Relaxed structures from a DFT study of the aqueous oxidation of the Si-C bond of Si(OH)3-CH3 (a cluster model of a low-k organosilicate) by H2SO5; 3 further explicit waters, its parts already together, multistep oxidation

They can include metastable forms and fragments. Learned potentials proposed many of the starting structures.

The reactants' complex (1 C, 14 H, 11 O, 1 S and 1 Si atoms, singlet), relaxed in B3LYP-D4 in a continuum of water:
28
pbc="F F F"
O -0.133 1.483 -0.998
Si 1.191 0.685 -1.576
O 2.022 0.231 -0.201
O 0.669 -0.623 -2.413
C 2.226 1.717 -2.691
O -2.571 0.361 -1.187
O -2.577 -0.232 0.123
S -2.209 -1.862 0.027
O -2.278 -2.182 1.445
O -0.87 -1.938 -0.531
O -3.24 -2.455 -0.793
O 0.096 -2.134 2.863
O -0.969 1.621 1.619
O 1.043 0.123 2.216
H -0.234 1.729 -0.052
H 2.889 -0.195 -0.297
H 0.059 -1.21 -1.917
H 2.575 2.621 -2.168
H 3.107 1.153 -3.036
H 1.649 2.028 -3.576
H -1.672 0.799 -1.205
H 0.64 -2.881 2.566
H 0.688 -0.826 2.457
H -0.757 -2.219 2.377
H -1.724 1.056 1.361
H -1.322 2.326 2.185
H 0.235 0.729 2.102
H 1.468 0.094 1.299

The products' complex (1 C, 14 H, 11 O, 1 S and 1 Si atoms, singlet), relaxed in B3LYP-D4 in a continuum of water:
28
pbc="F F F"
O 1.284 0.037 -2.032
Si 1.883 -0.712 -0.693
O 1.22 -2.149 -0.361
O 3.48 -0.874 -0.957
C 1.859 1.677 0.657
O 1.494 0.288 0.552
O 0.225 -0.724 2.61
S -1.261 -1.101 2.192
O -1.977 0.152 1.958
O -1.14 -1.893 0.949
O -1.76 -1.865 3.314
O -1.236 0.865 -1.973
O -1.488 2.175 0.182
O -2.399 -1.321 -1.416
H 1.586 -0.225 -2.916
H 0.343 -2.163 0.095
H 4.016 -1.415 -0.357
H 1.379 2.077 1.558
H 2.951 1.775 0.744
H 1.504 2.23 -0.224
H 0.724 -0.298 1.845
H -3.358 -1.231 -1.298
H -0.27 0.613 -2.052
H -1.337 1.445 -1.115
H -1.655 1.473 0.856
H -2.279 2.737 0.188
H -2.039 -1.552 -0.526
H -1.748 -0.018 -1.781

An intermediate (1 C, 14 H, 11 O, 1 S and 1 Si atoms, singlet), relaxed in B3LYP-D4 in a continuum of water:
28
pbc="F F F"
O 2.04 -1.543 -1.89
Si 0.911 -0.393 -0.79
O -0.343 -0.783 -1.816
O 1.927 0.821 -1.272
C 1.293 -1.488 0.668
O -0.123 0.682 0.308
O -0.811 1.74 -0.409
S -0.283 3.224 0.116
O 1.146 3.251 -0.16
O -0.587 3.286 1.539
O -1.098 4.072 -0.724
O -1.993 -0.129 1.812
O -2.747 2.072 2.698
O 1.145 -3.966 -2.324
H 2.295 -1.17 -2.75
H -1.195 -0.369 -1.616
H 1.749 1.707 -0.898
H 1.072 -2.537 0.416
H 2.367 -1.423 0.903
H 0.727 -1.225 1.573
H -3.591 2.36 2.315
H 1.484 -4.602 -1.673
H -2.368 0.778 2.225
H -1.197 0.137 1.202
H -1.643 -0.678 2.537
H -2.056 2.651 2.294
H 0.18 -3.997 -2.22
H 1.699 -2.478 -2.061
